Relaxed structures from a DFT study of the midpoint of the slip by 1/6[11-2] on (111) in a random fcc Ag0.75Zn0.25 alloy

They can include metastable forms and reference structures, such as a clean host or a free molecule. Learned potentials proposed many of the starting structures, and made any amorphous part.

The alloy (54 Ag and 18 Zn atoms), relaxed in r2SCAN with the slip held at 50% of its length:
72
Lattice="8.5719 -4.949 0 0 9.898 0 -0.7143 0.4124 14.0566" pbc="T T T"
Ag 6.339 1.221 1.235
Ag 0.707 6.169 1.238
Ag 7.957 -1.263 1.283
Ag 2.068 -1.185 1.306
Ag 4.994 -1.218 1.273
Zn 0.695 1.237 1.349
Ag 2.275 3.541 1.278
Ag 7.745 3.736 1.331
Zn 3.556 1.138 1.41
Zn 5.004 3.736 1.371
Ag 3.548 6.191 1.385
Ag 6.395 6.191 1.4
Ag 6.436 -0.457 3.615
Ag 4.992 2.048 3.584
Ag 7.863 2.036 3.611
Ag 0.81 4.556 3.63
Zn 2.118 6.982 3.616
Ag 0.656 9.477 3.645
Ag 7.86 -2.893 3.676
Ag 3.558 -0.574 3.675
Ag 2.17 2.018 3.656
Zn 6.458 4.541 3.685
Ag 3.709 4.565 3.694
Zn 5.005 6.999 3.675
Zn 3.586 2.883 5.948
Ag 6.393 2.937 5.928
Ag 0.764 7.781 5.943
Ag 7.828 -4.503 6.043
Ag 6.301 -2.102 5.986
Ag 2.126 0.402 5.996
Ag 7.828 0.377 5.967
Ag 4.949 0.453 5.977
Ag 0.793 2.895 6.049
Ag 2.257 5.338 5.981
Zn 5.042 5.375 5.974
Zn 3.542 7.832 5.975
Zn 6.443 -3.692 8.321
Ag 7.849 -1.312 8.318
Ag 2.117 -1.207 8.312
Ag 4.971 -1.184 8.317
Zn 0.71 1.235 8.341
Ag 6.396 1.285 8.32
Ag 3.455 1.38 8.311
Ag 4.966 3.794 8.262
Ag 7.875 3.773 8.336
Ag 0.721 6.119 8.286
Ag 3.622 6.22 8.264
Zn 2.137 3.763 8.362
Ag 7.961 -2.974 10.63
Ag 5.05 -2.915 10.61
Ag 7.896 2.061 10.617
Ag 2.192 6.995 10.612
Ag 3.534 -0.359 10.652
Ag 6.437 -0.367 10.678
Zn 2.139 2.087 10.668
Ag 4.885 2.133 10.687
Ag 0.782 4.466 10.668
Ag 6.427 4.532 10.657
Zn 3.587 4.563 10.674
Zn 0.736 9.461 10.652
Zn 5.009 0.39 12.917
Zn 7.858 0.427 12.929
Ag 0.727 7.877 12.913
Ag 7.891 -4.477 13.041
Ag 3.591 -2.052 12.967
Ag 6.444 -2.018 12.966
Ag 2.162 0.494 12.965
Ag 6.458 2.81 12.95
Zn 0.653 2.91 12.992
Ag 4.982 5.324 13.029
Ag 2.075 5.369 12.986
Ag 3.527 2.895 13.127

The alloy (54 Ag and 18 Zn atoms), relaxed in r2SCAN with the slip held at 50% of its length:
72
Lattice="8.5719 -4.949 0 0 9.898 0 0 -0.8248 14.0517" pbc="T T T"
Zn 4.337 0.793 1.124
Ag 7.146 0.778 1.124
Ag 5.668 -1.588 1.221
Zn 1.36 0.807 1.197
Ag 2.931 3.092 1.221
Zn 5.709 3.249 1.207
Ag 0.083 3.256 1.18
Ag 7.066 -4.093 1.309
Ag 2.804 -1.521 1.263
Ag 8.462 3.333 1.312
Ag 1.457 5.771 1.321
Ag 4.259 5.72 1.453
Ag 2.884 0.812 3.47
Ag 5.671 0.788 3.521
Ag 7.16 -1.712 3.598
Ag 0.042 0.791 3.627
Ag 8.515 0.832 3.64
Ag 1.5 3.359 3.64
Ag 4.434 3.398 3.617
Ag 4.277 -1.873 3.674
Zn 7.157 3.32 3.664
Zn 2.818 5.739 3.744
Zn 5.782 5.757 3.738
Ag 1.394 8.188 3.676
Ag 2.848 -0.821 5.938
Ag 5.672 -0.791 5.941
Zn 4.288 1.639 5.853
Ag 7.07 1.706 5.906
Ag 7.052 -3.336 5.983
Ag 8.555 -0.862 5.969
Ag 1.519 1.645 5.997
Ag 2.986 4.084 5.998
Ag 8.534 4.149 6.035
Zn 5.738 4.153 5.954
Ag 1.458 6.54 5.994
Zn 4.261 6.612 6.033
Ag 5.661 2.564 8.21
Ag 5.696 -2.412 8.307
Zn 1.42 -0.013 8.298
Ag 7.136 0.043 8.284
Ag 4.176 0.133 8.253
Ag 0.016 2.391 8.305
Zn 2.846 2.509 8.345
Ag 1.444 4.88 8.316
Ag 4.325 4.993 8.293
Zn 7.144 4.976 8.314
Ag 0.002 7.486 8.344
Ag 2.826 7.473 8.324
Ag 0.102 0.729 10.605
Zn 2.846 0.82 10.588
Ag 5.652 0.87 10.577
Zn 4.292 3.327 10.62
Ag 7.101 3.307 10.63
Ag 0.037 5.788 10.645
Ag 5.753 5.775 10.622
Ag 4.256 -1.595 10.661
Ag 7.176 -1.601 10.665
Ag 1.508 3.226 10.684
Ag 2.89 5.773 10.66
Zn 1.44 8.212 10.667
Ag 7.183 -3.231 12.943
Zn 5.715 -0.84 12.907
Ag 2.826 -0.745 12.942
Ag 4.271 1.642 12.875
Zn 1.419 1.659 12.946
Zn 0.056 4.144 12.947
Ag 7.119 1.613 12.954
Ag 2.83 4.105 13.028
Ag 5.685 4.119 13.015
Ag 1.41 6.606 12.999
Ag 4.292 6.613 13.014
Ag 0 9.112 12.996

The alloy (54 Ag and 18 Zn atoms), relaxed in r2SCAN with the slip held at 50% of its length:
72
Lattice="8.5719 -4.949 0 0 9.898 0 0.7143 0.4124 14.0689" pbc="T T T"
Ag 7.107 0.777 1.125
Ag 5.697 -1.64 1.25
Zn 1.412 0.808 1.231
Zn 4.314 0.771 1.215
Ag 0.094 3.242 1.166
Ag 2.947 3.176 1.178
Zn 5.693 3.287 1.172
Ag 8.478 3.33 1.249
Ag 1.412 5.772 1.211
Ag 4.244 5.787 1.284
Ag 7.082 5.763 1.304
Ag 2.803 8.318 1.262
Ag 7.191 -0.85 3.54
Ag 2.869 1.573 3.492
Ag 8.586 1.635 3.54
Ag 5.712 1.665 3.461
Ag 1.526 4.119 3.549
Zn 7.128 4.135 3.541
Zn 2.828 6.56 3.523
Ag 8.566 -3.328 3.569
Ag 4.303 -0.973 3.638
Ag 4.393 4.142 3.552
Zn 5.738 6.608 3.627
Ag 1.365 9.062 3.591
Ag 6.364 0.44 5.931
Zn 5.005 2.875 5.907
Ag 7.797 2.957 5.873
Ag 3.675 5.354 5.931
Zn 6.454 5.379 5.882
Ag 2.179 7.771 5.912
Zn 5.006 -2.058 6.011
Ag 7.774 -2.101 6.007
Ag 3.542 0.39 5.961
Ag 2.243 2.886 6.012
Ag 0.676 5.32 5.952
Ag 0.696 0.457 6.066
Ag 6.389 3.801 8.189
Ag 5.039 6.218 8.249
Zn 7.856 -3.686 8.319
Ag 3.541 -1.204 8.305
Ag 6.401 -1.174 8.309
Zn 2.134 1.227 8.323
Ag 7.844 1.281 8.271
Ag 4.883 1.371 8.263
Ag 0.725 3.638 8.312
Zn 3.567 3.76 8.313
Ag 2.154 6.128 8.271
Ag 0.728 8.711 8.326
Ag 6.465 -2.891 10.6
Ag 0.807 1.973 10.615
Zn 3.56 2.063 10.599
Ag 6.37 2.108 10.576
Ag 2.218 4.463 10.645
Ag 7.831 4.536 10.616
Zn 5.017 4.559 10.604
Ag 0.755 7.014 10.625
Ag 3.613 7.011 10.621
Zn 2.152 -0.442 10.665
Ag 7.877 -0.367 10.67
Ag 4.958 -0.342 10.66
Zn 6.414 0.393 12.936
Ag 7.84 2.834 12.945
Zn 2.133 2.904 12.946
Ag 4.991 2.871 12.885
Zn 0.746 5.373 12.937
Ag 5.012 -2.025 12.983
Ag 7.885 -2.001 12.954
Ag 0.723 0.46 12.998
Ag 3.547 0.499 12.986
Ag 3.54 5.339 12.958
Ag 6.41 5.349 12.982
Ag 2.136 7.853 12.952

The alloy (54 Ag and 18 Zn atoms), relaxed in r2SCAN with the slip held at 50% of its length:
72
Lattice="8.5719 -4.949 0 0 9.898 0 -0.7143 0.4124 14.0613" pbc="T T T"
Ag 7.118 0.769 1.092
Ag 2.788 -1.586 1.217
Ag 5.701 -1.637 1.186
Zn 1.418 0.814 1.23
Zn 4.304 0.771 1.192
Ag 0.106 3.237 1.162
Ag 2.956 3.175 1.206
Zn 5.693 3.297 1.163
Ag 8.459 3.324 1.243
Ag 1.41 5.772 1.24
Ag 4.244 5.792 1.286
Ag 7.085 5.766 1.312
Ag 5.708 1.651 3.396
Ag 4.284 -0.969 3.539
Ag 7.17 -0.871 3.497
Ag 2.875 1.602 3.545
Ag -0.012 6.585 3.55
Zn 2.838 6.559 3.549
Ag 1.373 9.052 3.549
Zn 5.722 -3.303 3.57
Ag 0.009 1.632 3.582
Ag 1.513 4.119 3.577
Zn 7.166 4.13 3.575
Ag 4.414 4.16 3.586
Ag 5.688 0.07 5.806
Zn 4.294 2.44 5.77
Ag 7.072 2.575 5.834
Zn 5.759 5 5.842
Zn 4.254 7.387 5.839
Ag 6.983 -2.501 5.892
Ag 0.009 0.027 5.949
Ag 2.89 -0.041 5.858
Ag -0.035 4.94 5.869
Ag 2.966 4.88 5.937
Ag 1.506 7.365 5.867
Ag 1.453 2.475 6.052
Ag 4.98 3.791 8.099
Ag 4.987 -1.226 8.192
Ag 3.47 1.381 8.193
Zn 6.434 -3.703 8.274
Ag 7.911 -1.332 8.276
Ag 2.075 -1.161 8.316
Ag 6.423 1.247 8.255
Ag 7.843 3.78 8.341
Ag 0.714 6.152 8.284
Ag 3.573 6.234 8.276
Zn 0.714 1.228 8.355
Zn 2.139 3.784 8.373
Ag 4.933 2.124 10.535
Ag 7.957 -2.981 10.601
Ag 5.042 -2.88 10.572
Ag 6.443 -0.379 10.618
Ag 3.553 -0.345 10.601
Zn 2.153 2.057 10.578
Ag 7.88 2.055 10.622
Ag 6.39 4.546 10.609
Zn 3.595 4.571 10.601
Ag 2.173 7.014 10.626
Ag 0.783 4.46 10.658
Zn 0.721 9.44 10.667
Ag 3.583 -2.025 12.945
Ag 6.473 -1.996 12.924
Zn 4.988 0.402 12.883
Zn 7.886 0.419 12.923
Ag 2.128 0.487 12.942
Ag 6.397 2.845 12.923
Zn 0.715 2.893 12.945
Ag 3.556 2.873 12.874
Ag 0.69 7.838 12.942
Ag 7.873 -4.485 12.997
Ag 2.106 5.337 12.973
Ag 4.982 5.363 12.972

The alloy (54 Ag and 18 Zn atoms), relaxed in r2SCAN with the slip held at 50% of its length:
72
Lattice="8.5719 -4.949 0 0 9.898 0 0 -0.8248 14.0584" pbc="T T T"
Ag 7.117 0.772 1.114
Ag 0.095 3.234 1.128
Ag 2.801 -1.588 1.221
Ag 5.693 -1.643 1.192
Zn 1.419 0.819 1.22
Zn 4.313 0.78 1.205
Ag 2.944 3.179 1.168
Zn 5.698 3.285 1.16
Ag 8.48 3.34 1.228
Ag 1.409 5.78 1.19
Ag 7.076 -4.14 1.281
Ag 4.236 5.778 1.263
Ag 5.712 1.637 3.432
Ag 8.569 -3.321 3.542
Ag 7.159 -0.872 3.502
Ag 2.887 1.6 3.515
Ag 1.505 4.129 3.51
Ag 4.429 4.146 3.55
Ag 0 6.587 3.534
Zn 2.836 6.579 3.518
Zn 5.714 -3.308 3.562
Ag 4.279 -0.96 3.569
Ag 1.377 -0.839 3.551
Zn 7.165 4.122 3.561
Zn 4.304 2.473 5.83
Ag 7.094 2.531 5.827
Ag 2.964 4.93 5.825
Zn 5.75 4.951 5.838
Ag 8.542 -4.934 5.932
Ag 7.016 -2.516 5.868
Zn 4.259 -2.449 5.858
Ag 2.85 -0.017 5.896
Ag 5.672 0.049 5.86
Ag 8.549 -0.043 5.852
Ag 1.505 2.473 5.912
Ag 1.478 7.375 5.87
Ag 4.34 5.856 8.071
Zn 7.136 -4.117 8.156
Ag 8.57 -1.77 8.209
Ag 5.689 -1.585 8.23
Zn 1.434 0.831 8.166
Ag 7.135 0.858 8.19
Ag 4.159 0.968 8.208
Zn 2.875 3.383 8.193
Ag 5.663 3.386 8.181
Ag 1.436 5.684 8.163
Ag 2.814 -1.621 8.272
Ag 0.012 8.301 8.281
Ag 0.076 0.767 10.467
Ag 2.914 5.781 10.547
Ag 5.761 5.773 10.51
Zn 2.819 0.784 10.596
Ag 5.644 0.861 10.569
Ag 1.532 3.242 10.568
Zn 4.305 3.321 10.58
Ag 7.12 3.277 10.643
Ag 0.042 5.787 10.594
Ag 4.246 -1.586 10.673
Ag 7.163 -1.586 10.66
Zn 1.43 8.211 10.673
Ag 7.172 -3.253 12.902
Ag 0.026 -0.75 12.95
Zn 5.699 -0.842 12.924
Ag 4.272 1.643 12.864
Ag 7.129 1.591 12.938
Zn 1.405 1.672 12.859
Zn 0.033 4.13 12.908
Ag 2.814 4.101 12.912
Ag 1.421 6.616 12.916
Ag 4.299 6.609 12.934
Ag 2.841 -0.731 12.986
Ag 5.694 4.113 12.95

The alloy (54 Ag and 18 Zn atoms), relaxed in r2SCAN with the slip held at 50% of its length:
72
Lattice="8.5719 -4.949 0 0 9.898 0 0.7143 0.4124 14.0653" pbc="T T T"
Ag 5.685 -1.65 1.147
Ag 7.104 0.771 1.085
Ag 0.091 3.244 1.142
Ag 1.414 5.776 1.146
Zn 1.423 0.81 1.21
Zn 4.302 0.772 1.198
Ag 2.945 3.193 1.174
Zn 5.703 3.304 1.175
Ag 8.484 3.329 1.2
Ag 4.236 5.777 1.239
Ag 2.791 8.3 1.168
Ag 7.106 5.766 1.283
Ag 5.704 1.635 3.402
Ag 8.587 -3.312 3.545
Ag 4.272 -0.976 3.535
Ag 7.15 -0.874 3.479
Ag 2.888 1.605 3.505
Ag 8.567 1.627 3.494
Ag 1.513 4.142 3.515
Zn 7.17 4.126 3.545
Zn 2.836 6.568 3.495
Zn 5.719 6.594 3.537
Ag 1.375 9.059 3.515
Ag 4.424 4.155 3.553
Ag 7.029 -2.511 5.848
Ag 8.545 -0.037 5.84
Ag 5.665 0.052 5.832
Zn 4.295 2.476 5.806
Ag 7.093 2.528 5.781
Zn 5.758 4.969 5.825
Ag 1.473 7.36 5.817
Zn 4.26 7.425 5.842
Ag 2.844 -0.008 5.852
Ag 1.508 2.475 5.924
Ag 2.971 4.917 5.858
Ag 8.542 4.971 5.917
Ag 5.676 3.378 8.113
Ag 4.345 5.814 8.118
Ag 8.577 -1.711 8.196
Ag 5.681 -1.586 8.172
Zn 1.423 0.813 8.194
Ag 7.131 0.87 8.18
Ag 4.172 0.971 8.178
Ag 8.579 3.342 8.213
Ag 1.437 5.699 8.181
Zn 7.153 5.803 8.181
Ag 2.822 8.284 8.161
Zn 2.838 3.345 8.253
Ag 8.643 -3.383 10.452
Ag 4.191 -0.758 10.512
Ag 7.141 -0.79 10.527
Zn 2.848 1.667 10.542
Ag 5.674 1.667 10.533
Zn 4.317 4.128 10.461
Ag 7.11 4.12 10.518
Ag 2.922 6.604 10.459
Ag 5.758 6.591 10.481
Zn 1.41 9.067 10.505
Ag 8.649 1.652 10.557
Ag 1.532 4.066 10.657
Ag 2.101 7.836 12.835
Ag 4.979 -2.046 12.89
Ag 7.904 -2 12.889
Zn 6.397 0.39 12.89
Ag 0.756 0.458 12.924
Ag 5.033 2.918 12.909
Ag 7.83 2.861 12.928
Ag 3.496 5.29 12.853
Zn 0.696 5.364 12.931
Ag 3.595 0.523 12.956
Zn 2.154 2.86 12.965
Ag 6.436 5.393 12.984

The alloy (54 Ag and 18 Zn atoms), relaxed in r2SCAN with the slip held at 50% of its length:
72
Lattice="8.572 -4.9491 0 0 9.8981 0 -0.7143 0.4124 14.0772" pbc="T T T"
Ag 2.066 3.549 1.245
Ag 4.958 3.651 1.169
Ag 6.445 6.161 1.206
Ag 7.768 -1.286 1.265
Zn 3.672 1.218 1.335
Ag 7.966 3.708 1.344
Ag 0.72 6.159 1.343
Ag 3.553 6.157 1.318
Zn 5.014 -1.255 1.376
Ag 2.294 -1.127 1.371
Zn 0.718 1.21 1.376
Ag 6.434 1.273 1.426
Ag 4.998 -2.861 3.591
Ag 2.258 1.972 3.628
Zn 5.015 2.093 3.64
Ag 0.692 4.49 3.644
Ag 3.588 4.473 3.626
Ag 6.432 4.489 3.588
Ag 7.902 -2.936 3.662
Zn 3.574 -0.444 3.699
Ag 6.354 -0.372 3.664
Zn 7.882 2.035 3.669
Ag 2.114 6.983 3.684
Ag 0.732 9.457 3.71
Zn 0.687 2.88 5.946
Zn 3.549 2.89 5.947
Ag 6.41 2.889 5.914
Ag 6.45 -2.076 5.981
Ag 3.536 -2.029 5.967
Ag 7.846 0.397 5.962
Ag 4.88 0.49 5.962
Ag 2.148 5.231 6.022
Ag 5.017 5.368 5.953
Zn 7.816 5.374 6.003
Ag 0.674 7.836 6.012
Ag 2.027 0.528 6.077
Ag 4.886 3.629 8.242
Ag 7.956 -1.302 8.291
Ag 4.989 -1.21 8.325
Zn 3.584 1.229 8.314
Ag 6.431 1.223 8.319
Zn 0.661 1.254 8.324
Zn 2.134 3.677 8.291
Ag 7.825 3.789 8.337
Ag 0.718 6.196 8.337
Ag 3.537 6.22 8.317
Ag 6.375 6.17 8.35
Ag 2.1 -1.116 8.382
Ag 2.104 2.04 10.526
Zn 4.975 -2.852 10.608
Ag 0.737 4.529 10.633
Ag 3.606 4.548 10.592
Zn 6.419 4.501 10.603
Ag 7.805 -2.985 10.672
Ag 6.434 -0.454 10.676
Ag 3.574 -0.393 10.694
Ag 4.995 2.07 10.678
Ag 7.87 2.138 10.676
Ag 2.171 7.059 10.708
Zn 0.707 9.482 10.715
Ag 5.072 5.402 12.823
Zn 6.438 -2.026 12.916
Zn 0.692 2.928 12.903
Zn 3.569 2.896 12.908
Ag 7.899 0.389 12.979
Ag 2.162 0.581 13.001
Ag 6.416 2.928 13.01
Ag 2.196 5.282 12.988
Ag 0.762 7.899 13.043
Ag 7.907 -4.421 13.063
Ag 3.671 -2.04 13.056
Ag 5.028 0.429 13.105

The alloy (54 Ag and 18 Zn atoms), relaxed in r2SCAN with the slip held at 50% of its length:
72
Lattice="8.572 -4.9491 0 0 9.8981 0 0 -0.8248 14.07" pbc="T T T"
Ag 8.566 -1.74 1.114
Ag 2.846 3.097 1.12
Ag 5.693 3.275 1.136
Ag 7.123 -4.116 1.203
Zn 5.729 -1.697 1.211
Ag 4.258 5.749 1.241
Ag 0.065 8.3 1.212
Ag 2.991 -1.522 1.299
Zn 1.405 0.793 1.265
Zn 4.389 0.84 1.282
Ag 1.412 5.752 1.322
Ag 7.133 0.789 1.455
Ag 7.054 -1.543 3.536
Ag 2.938 0.749 3.546
Ag 0.051 0.783 3.641
Ag 4.306 3.247 3.603
Ag 7.169 3.227 3.592
Ag 1.397 3.286 3.58
Ag 5.722 5.791 3.635
Zn 4.292 -1.707 3.672
Zn 5.675 0.845 3.718
Zn 0.048 5.748 3.714
Ag 2.862 5.729 3.71
Ag 1.454 8.174 3.67
Ag 7.169 -3.299 5.95
Ag 5.607 -0.765 5.945
Ag 8.554 -0.848 5.926
Zn 1.399 1.65 5.903
Zn 4.247 1.65 5.932
Ag 7.126 1.655 5.93
Ag 2.749 -0.697 6.031
Ag 2.855 3.979 6.012
Ag 5.729 4.119 5.951
Zn 8.537 4.142 5.978
Ag 1.388 6.612 6.01
Ag 4.25 6.634 5.982
Ag 5.594 2.392 8.245
Ag 5.707 -2.454 8.324
Zn 1.381 0.021 8.295
Zn 4.295 -0.009 8.302
Ag 7.145 -0.02 8.305
Ag 0.096 2.415 8.268
Zn 2.846 2.428 8.28
Ag 8.54 2.56 8.335
Ag 7.093 4.937 8.325
Ag 1.432 4.956 8.308
Ag 4.254 4.974 8.309
Ag 2.816 7.555 8.361
Ag 2.819 0.803 10.535
Ag 8.524 -4.203 10.639
Ag 1.445 3.292 10.615
Ag 4.319 3.315 10.603
Zn 7.124 3.27 10.592
Ag 0.019 5.842 10.644
Zn 5.703 5.789 10.612
Ag 7.138 -1.695 10.682
Ag 4.28 -1.624 10.689
Ag 5.707 0.829 10.661
Ag 2.889 5.816 10.67
Zn 1.431 8.249 10.687
Zn 7.14 -3.276 12.937
Zn 1.39 1.695 12.877
Zn 4.312 1.678 12.893
Ag 5.777 4.153 12.856
Ag 4.389 -3.287 13.003
Ag 0.058 -0.755 12.963
Ag 2.87 -0.641 13.036
Ag 7.177 1.674 12.964
Ag 0.012 4.133 12.981
Ag 2.869 4.062 12.982
Ag 1.522 6.641 13.009
Ag 5.723 -0.776 13.111

The alloy (54 Ag and 18 Zn atoms), relaxed in r2SCAN with the slip held at 50% of its length:
72
Lattice="8.572 -4.9491 0 0 9.8981 0 0.7143 0.4124 14.0819" pbc="T T T"
Ag 2.811 3.115 1.081
Ag 5.642 3.227 1.125
Ag 8.546 -1.72 1.164
Zn 5.774 -1.643 1.216
Ag 4.263 5.74 1.207
Ag 7.106 5.773 1.153
Ag 0.09 8.277 1.222
Ag 2.996 -1.542 1.305
Zn 1.38 0.781 1.274
Zn 4.379 0.794 1.275
Ag 7.167 0.85 1.306
Ag 1.456 5.767 1.257
Ag 2.935 1.559 3.466
Zn 8.611 1.624 3.517
Ag 7.109 4.029 3.451
Ag 1.442 4.056 3.535
Ag 5.7 6.661 3.472
Ag 8.582 -3.371 3.571
Zn 4.318 -0.807 3.598
Ag 7.11 -0.77 3.581
Zn 5.728 1.651 3.574
Ag 4.308 4.06 3.552
Ag 2.851 6.593 3.634
Ag 1.418 9.042 3.67
Ag 4.962 -2.036 5.91
Zn 2.094 2.859 5.898
Zn 4.965 2.878 5.918
Ag 7.899 2.92 5.879
Ag 0.68 5.363 5.88
Ag 6.433 5.357 5.873
Ag 7.866 -2.071 5.961
Zn 0.669 0.443 6.025
Ag 3.454 0.508 5.995
Ag 6.32 0.515 5.981
Ag 3.549 5.2 6.008
Ag 2.148 7.845 6.066
Ag 6.315 3.632 8.185
Ag 0.804 3.654 8.247
Ag 7.792 -3.734 8.315
Ag 6.413 -1.21 8.316
Zn 4.997 1.239 8.302
Ag 7.87 1.226 8.293
Zn 2.102 1.257 8.287
Zn 3.559 3.657 8.275
Ag 2.148 6.175 8.316
Ag 4.969 6.218 8.267
Ag 0.682 8.743 8.35
Ag 3.544 -1.099 8.371
Ag 3.526 2.035 10.539
Zn 6.415 -2.866 10.598
Ag 0.656 1.981 10.626
Ag 6.425 2.08 10.632
Ag 2.156 4.519 10.605
Zn 7.836 4.511 10.59
Ag 5.038 4.554 10.56
Ag 0.736 7.072 10.646
Ag 7.851 -0.456 10.674
Zn 2.147 -0.418 10.686
Ag 4.994 -0.377 10.692
Ag 3.616 7.05 10.659
Ag 6.48 5.384 12.842
Zn 7.859 -2.033 12.946
Zn 2.092 2.925 12.876
Zn 5.015 2.91 12.868
Ag 7.894 2.929 12.949
Ag 3.596 5.292 12.948
Ag 5.115 -2.04 13.004
Ag 0.771 0.479 12.964
Ag 0.736 5.35 12.974
Ag 2.245 7.883 12.991
Ag 6.43 0.473 13.076
Ag 3.576 0.595 13.06

The alloy (54 Ag and 18 Zn atoms), relaxed in r2SCAN with the slip held at 50% of its length:
72
Lattice="8.572 -4.9491 0 0 9.8981 0 -0.7143 0.4124 14.0775" pbc="T T T"
Ag 2.82 3.118 1.098
Ag -0.018 3.231 1.139
Ag 5.662 3.24 1.149
Zn 5.76 -1.663 1.199
Ag 2.994 -1.546 1.244
Ag 4.274 5.747 1.199
Ag 1.442 5.767 1.228
Ag 7.121 5.775 1.176
Ag 0.066 8.268 1.212
Zn 1.397 0.784 1.267
Zn 4.362 0.798 1.273
Ag 7.157 0.847 1.278
Ag 5.692 -3.262 3.497
Ag 7.09 -0.806 3.51
Ag 2.959 1.575 3.514
Zn 5.735 1.663 3.53
Ag 1.418 4.081 3.531
Ag 4.297 4.072 3.536
Ag 7.16 4.074 3.514
Zn 0.015 6.567 3.543
Zn 4.284 -0.857 3.565
Ag 0.046 1.608 3.572
Ag 2.819 6.569 3.579
Ag 1.453 9.043 3.58
Ag 4.243 -2.446 5.849
Ag 5.626 0.039 5.8
Zn 4.282 2.453 5.821
Ag 7.103 2.477 5.824
Ag -0.024 4.944 5.841
Ag 7.155 -2.503 5.886
Zn -0.02 0.025 5.871
Zn 1.377 2.488 5.866
Ag 2.846 4.808 5.944
Ag 5.729 4.954 5.863
Ag 1.375 7.464 5.909
Ag 2.774 0.129 5.953
Zn 0.71 1.274 8.2
Ag 4.891 3.622 8.183
Ag 7.849 3.805 8.245
Ag 7.909 -1.293 8.297
Ag 4.975 -1.214 8.293
Zn 3.617 1.232 8.288
Ag 6.446 1.212 8.27
Zn 2.101 3.678 8.287
Ag 0.723 6.166 8.283
Ag 3.531 6.21 8.27
Ag 2.091 -1.112 8.357
Ag 6.354 6.178 8.352
Ag 2.106 2.038 10.504
Ag 7.824 -2.973 10.634
Zn 4.988 -2.864 10.598
Ag 4.997 2.071 10.621
Ag 7.875 2.14 10.601
Ag 0.728 4.53 10.606
Ag 3.62 4.549 10.563
Zn 6.425 4.508 10.563
Ag 2.176 7.044 10.644
Ag 6.407 -0.462 10.668
Ag 3.549 -0.386 10.665
Zn 0.704 9.49 10.651
Ag 5.065 5.381 12.846
Zn 6.438 -2.034 12.936
Ag 7.869 0.408 12.945
Zn 0.674 2.94 12.873
Zn 3.597 2.915 12.877
Ag 6.458 2.922 12.926
Ag 2.174 5.289 12.945
Ag 3.687 -2.053 12.971
Ag -0.656 0.479 12.965
Ag 2.143 0.607 13.021
Ag 0.803 7.881 12.963
Ag 4.986 0.463 13.06

The alloy (54 Ag and 18 Zn atoms), relaxed in r2SCAN with the slip held at 50% of its length:
72
Lattice="8.572 -4.9491 0 0 9.8981 0 0 -0.8248 14.0691" pbc="T T T"
Ag 8.557 -1.719 1.101
Ag 2.825 3.091 1.079
Ag 5.663 3.237 1.137
Ag 7.104 -4.109 1.16
Zn 5.768 -1.646 1.182
Ag 7.169 0.849 1.247
Ag 4.26 5.735 1.197
Ag 1.44 5.767 1.217
Ag 0.057 8.286 1.204
Ag 2.99 -1.542 1.269
Zn 1.39 0.782 1.272
Zn 4.385 0.789 1.261
Ag 5.678 -3.249 3.485
Ag 7.084 -0.792 3.488
Ag 2.973 1.551 3.51
Zn 5.738 1.667 3.52
Ag 1.43 4.063 3.491
Ag 4.303 4.062 3.525
Ag 7.151 4.093 3.497
Zn 0.026 6.579 3.514
Ag 1.434 -0.864 3.597
Zn 4.292 -0.861 3.58
Ag 0.046 1.608 3.552
Ag 2.815 6.571 3.58
Ag 7.148 -2.472 5.838
Ag 5.599 0.072 5.8
Zn 1.405 2.464 5.807
Zn 4.265 2.472 5.838
Ag 7.136 2.482 5.787
Ag 0.005 4.941 5.784
Ag 5.731 4.962 5.846
Zn 8.53 -4.947 5.907
Ag 4.227 -2.457 5.888
Ag 2.874 4.826 5.906
Ag 1.375 7.437 5.937
Ag 2.743 0.1 5.964
Ag 7.151 0.805 8.138
Zn 2.849 3.23 8.146
Ag 5.642 3.204 8.123
Ag 0.06 3.263 8.12
Ag 7.105 -4.107 8.21
Ag 5.666 -1.582 8.183
Zn 4.262 0.842 8.166
Zn 1.365 0.885 8.18
Ag 1.461 5.74 8.213
Ag 2.8 -1.531 8.32
Ag 8.548 3.351 8.329
Ag 4.288 5.758 8.272
Ag 2.831 0.779 10.509
Ag 5.685 0.843 10.548
Ag 1.456 3.305 10.513
Ag 4.309 3.359 10.521
Ag 8.556 -4.222 10.575
Ag 7.142 -1.7 10.591
Ag 8.564 0.915 10.589
Zn 7.1 3.291 10.581
Zn 5.73 5.793 10.617
Ag 4.291 -1.67 10.683
Ag 2.868 5.821 10.671
Zn 1.439 8.22 10.707
Zn 1.399 1.701 12.814
Zn 4.32 1.674 12.83
Ag 5.763 4.137 12.835
Zn 7.151 -3.264 12.886
Ag 0.054 -0.734 12.946
Ag 7.165 1.688 12.902
Ag 2.878 4.036 12.929
Ag 0.025 4.107 12.892
Ag 4.397 -3.29 12.997
Ag 5.718 -0.77 13.015
Ag 2.864 -0.635 13.036
Ag 1.506 6.648 12.978
